Relaxed structures: P6/mmm TaB2(10-11) on Fddd RuGa2(111)

5 cells of TaB2(10-11) on 3 of RuGa2(111), with [11-2-3] along [1-10]; the film is strained by +4.5% and −1.2% in the plane and −0.3% along its normal. The learned potential PET-MAD placed the film on the substrate, for up to three pairs of terminations. DFT then relaxed up to 6 Å on each side of the interface, with the rest of the substrate held and the rest of the film rigid, and the same atoms of each slab alone.

The interface (60 B, 72 Ga, 36 Ru and 30 Ta atoms), relaxed in r2SCAN+rVV10:
198
Lattice="4.7109 0 0 -1.1729 14.3718 0 0 0 48" pbc="T T F"
Ga 2.379 3.112 7.001
Ga 3.559 7.902 7.001
Ga 0.027 12.693 7.001
Ga 3.855 0.529 7.595
Ga 0.323 5.319 7.595
Ga 1.502 10.11 7.595
Ru 0.018 2.869 8.031
Ru 1.198 7.659 8.031
Ru 2.377 12.45 8.031
Ru 2.384 4.737 9.07
Ru 3.563 9.527 9.07
Ru 0.031 14.318 9.07
Ga 2.394 2.149 9.315
Ga 3.573 6.939 9.315
Ga 0.042 11.73 9.315
Ga 0.016 4.219 10.15
Ga 1.195 9.009 10.15
Ga 2.374 13.8 10.15
Ga 0.054 1.66 10.505
Ga 1.233 6.45 10.505
Ga 2.412 11.241 10.505
Ga 2.394 3.616 11.423
Ga 3.573 8.407 11.423
Ga 0.042 13.197 11.423
Ru 2.382 1.074 11.763
Ru 3.561 5.865 11.763
Ru 0.03 10.655 11.763
Ru 0.013 3.034 12.652
Ru 1.192 7.825 12.652
Ru 2.372 12.615 12.652
Ga -0.006 0.498 12.951
Ga 1.174 5.289 12.951
Ga 2.353 10.079 12.951
Ga 2.35 2.459 13.874
Ga 3.529 7.249 13.874
Ga -0.002 12.04 13.874
Ga 3.563 4.7 14.2
Ga 0.032 9.491 14.2
Ga 1.211 14.282 14.2
Ga 0.028 1.87 15.123
Ga 1.208 6.661 15.123
Ga 2.387 11.452 15.123
Ru 1.189 4.125 15.422
Ru 2.368 8.916 15.422
Ru 3.548 13.706 15.422
Ru 2.365 1.295 16.345
Ru 3.544 6.086 16.345
Ru 0.013 10.876 16.345
Ga 3.526 3.55 16.644
Ga -0.006 8.341 16.644
Ga 1.174 13.131 16.644
Ga -0.009 0.72 17.567
Ga 1.17 5.511 17.567
Ga 2.35 10.301 17.567
Ga 1.204 2.962 17.893
Ga 2.384 7.752 17.893
Ga 3.563 12.543 17.893
Ga 2.381 0.132 18.816
Ga 3.56 4.922 18.816
Ga 0.028 9.713 18.816
Ru 3.541 2.386 19.115
Ru 0.01 7.177 19.115
Ru 1.189 11.968 19.115
Ru 1.186 4.347 20.038
Ru 2.365 9.138 20.038
Ru 3.545 13.928 20.038
Ga 1.167 1.811 20.336
Ga 2.346 6.602 20.336
Ga 3.526 11.392 20.336
Ga 3.523 3.772 21.26
Ga -0.009 8.562 21.26
Ga 1.17 13.353 21.26
Ga 3.557 1.223 21.586
Ga 0.025 6.013 21.586
Ga 1.204 10.804 21.586
Ga 1.201 3.183 22.509
Ga 2.381 7.974 22.509
Ga 3.56 12.765 22.509
Ru 1.183 0.648 22.807
Ru 2.362 5.438 22.807
Ru 3.541 10.229 22.807
Ru 3.537 2.625 23.734
Ru 0.006 7.405 23.746
Ru 1.17 12.176 23.684
Ga 3.493 0.106 24.015
Ga 1.17 9.656 24.041
Ga 0.003 4.868 24.067
Ga 1.136 2.029 24.926
Ga 3.511 11.589 24.884
Ga 2.377 6.794 24.966
Ga -0.021 13.831 25.191
Ga 2.407 4.234 25.361
Ga 3.564 9.06 25.392
Ga 0.057 6.351 26.211
Ga 1.192 11.073 26.204
Ga 3.479 1.504 26.267
Ru 2.328 13.266 26.255
Ru 1.223 8.555 26.394
Ru 0.041 3.667 26.513
Ru 1.092 0.819 27.289
Ru 2.5 5.643 27.449
Ga -0.33 12.75 27.738
Ru 3.239 10.507 27.845
Ga 2.196 3.077 27.956
Ga 3.341 7.953 27.987
Ga 1.973 14.289 28.343
Ga 0.153 5.174 28.387
Ga 0.874 9.795 28.504
B 1.64 5.531 29.928
B -0.73 11.244 29.895
B 2.747 2.638 30.121
B 0.377 8.35 30.147
B 2.813 14.121 30.177
Ta 1.531 0.598 30.49
Ta 0.347 3.431 30.51
Ta 3.805 6.364 30.496
Ta 2.716 9.212 30.5
Ta 1.579 12.055 30.478
B 3.9 1.413 30.634
B 1.502 7.14 30.641
B -0.776 12.87 30.623
B 2.695 4.265 30.658
B 0.337 10.01 30.734
B 3.776 4.652 32.123
B 2.58 7.516 32.145
B 1.436 10.407 32.126
B 0.261 13.27 32.111
B 0.241 1.777 32.152
Ta 2.582 2.598 32.498
Ta 1.394 5.456 32.466
Ta 0.249 8.332 32.507
Ta -0.906 11.207 32.459
Ta 2.605 14.086 32.49
B 1.383 0.528 32.812
B 0.194 3.404 32.833
B 3.72 6.279 32.828
B 2.558 9.155 32.831
B 1.396 12.034 32.809
B 2.475 0.916 34.202
B 1.297 3.797 34.201
B 0.114 6.66 34.203
B 3.654 9.549 34.195
B 2.482 12.415 34.192
Ta 1.263 10.358 34.55
Ta 0.087 1.727 34.56
Ta 3.622 4.607 34.559
Ta 2.448 7.476 34.559
Ta 0.086 13.228 34.55
B 2.419 2.551 34.889
B 1.242 5.425 34.889
B 0.066 8.299 34.889
B 3.6 11.174 34.889
B 2.423 14.048 34.889
B 4.681 0.053 36.266
B 3.505 2.928 36.266
B 2.328 5.802 36.266
B 1.151 8.677 36.266
B -0.026 11.551 36.266
Ta 2.295 0.86 36.612
Ta 1.118 3.734 36.612
Ta -0.059 6.609 36.612
Ta 3.475 9.483 36.612
Ta 2.299 12.357 36.612
B -0.081 1.673 36.956
B 3.453 4.547 36.956
B 2.276 7.422 36.956
B 1.099 10.296 36.956
B -0.078 13.171 36.956
B 1.033 2.047 38.335
B -0.143 4.922 38.335
B 3.391 7.796 38.335
B 2.214 10.671 38.335
B 1.037 13.545 38.335
Ta 3.358 2.859 38.658
Ta 2.182 5.734 38.658
Ta 1.005 8.608 38.658
Ta -0.172 11.482 38.658
Ta 3.362 14.357 38.658
B 2.188 0.805 39.021
B 1.012 3.68 39.021
B -0.165 6.554 39.021
B 3.369 9.428 39.021
B 2.192 12.303 39.021
Ta 0.9 1.982 40.643
Ta -0.277 4.856 40.643
Ta 3.257 7.73 40.643
Ta 2.08 10.605 40.643
Ta 0.904 13.479 40.643
B 3.264 1.175 40.704
B 2.087 4.05 40.704
B 0.91 6.924 40.704
B -0.267 9.799 40.704
B 3.267 12.673 40.704
B 3.288 2.84 41.039
B 2.111 5.714 41.039
B 0.934 8.588 41.039
B -0.243 11.463 41.039
B 3.292 14.337 41.039

The strained slab of P6/mmm TaB2(10-11) alone (60 B and 30 Ta atoms), relaxed in r2SCAN+rVV10:
90
Lattice="4.7109 0 0 -1.1729 14.3718 0 0 0 24" pbc="T T F"
B 2.627 2.551 6.52
B 1.45 5.426 6.52
B 0.273 8.3 6.52
B -0.904 11.174 6.52
B 2.631 14.049 6.52
B 3.808 1.34 6.833
B 2.631 4.214 6.833
B 1.454 7.088 6.833
B 0.277 9.963 6.833
B -0.9 12.837 6.833
Ta 1.446 0.535 6.941
Ta 0.269 3.409 6.941
Ta 3.803 6.284 6.941
Ta 2.626 9.158 6.941
Ta 1.45 12.032 6.941
B 0.162 1.708 8.56
B 3.696 4.583 8.56
B 2.519 7.457 8.56
B 1.342 10.332 8.56
B 0.166 13.206 8.56
Ta 2.521 2.526 8.925
Ta 1.345 5.401 8.925
Ta 0.168 8.275 8.925
Ta 3.702 11.149 8.925
Ta 2.525 14.024 8.925
B 1.319 0.473 9.232
B 0.142 3.348 9.232
B 3.676 6.222 9.232
B 2.5 9.096 9.232
B 1.323 11.971 9.232
B 2.427 0.859 10.622
B 1.25 3.734 10.622
B 0.073 6.608 10.622
B 3.607 9.482 10.622
B 2.431 12.357 10.622
Ta 0.06 1.668 10.972
Ta 3.594 4.543 10.972
Ta 2.417 7.417 10.972
Ta 1.241 10.291 10.972
Ta 0.064 13.166 10.972
B 2.374 2.492 11.312
B 1.198 5.367 11.312
B 0.021 8.241 11.312
B 3.555 11.115 11.312
B 2.378 13.99 11.312
B 3.46 2.869 12.689
B 2.283 5.744 12.689
B 1.106 8.618 12.689
B -0.07 11.492 12.689
B 3.464 14.367 12.689
Ta 2.25 0.802 13.036
Ta 1.073 3.676 13.036
Ta -0.103 6.55 13.036
Ta 3.431 9.425 13.036
Ta 2.254 12.299 13.036
B -0.126 1.615 13.38
B 3.408 4.489 13.38
B 2.231 7.363 13.38
B 1.055 10.238 13.38
B -0.122 13.112 13.38
B 0.989 1.989 14.758
B -0.188 4.864 14.758
B 3.346 7.738 14.758
B 2.169 10.612 14.758
B 0.993 13.487 14.758
Ta 3.314 2.801 15.082
Ta 2.137 5.675 15.082
Ta 0.96 8.55 15.082
Ta -0.217 11.424 15.082
Ta 3.317 14.298 15.082
B 2.144 0.747 15.444
B 0.967 3.621 15.444
B -0.21 6.496 15.444
B 3.324 9.37 15.444
B 2.148 12.245 15.444
B 3.219 1.117 17.127
Ta 0.855 1.923 17.066
B 2.042 3.992 17.127
Ta -0.322 4.798 17.066
B 0.866 6.866 17.127
Ta 3.212 7.672 17.066
B -0.311 9.74 17.127
Ta 2.036 10.546 17.066
B 3.223 12.615 17.127
Ta 0.859 13.421 17.066
B 3.243 2.781 17.462
B 2.066 5.656 17.462
B 0.89 8.53 17.462
B -0.287 11.404 17.462
B 3.247 14.279 17.462
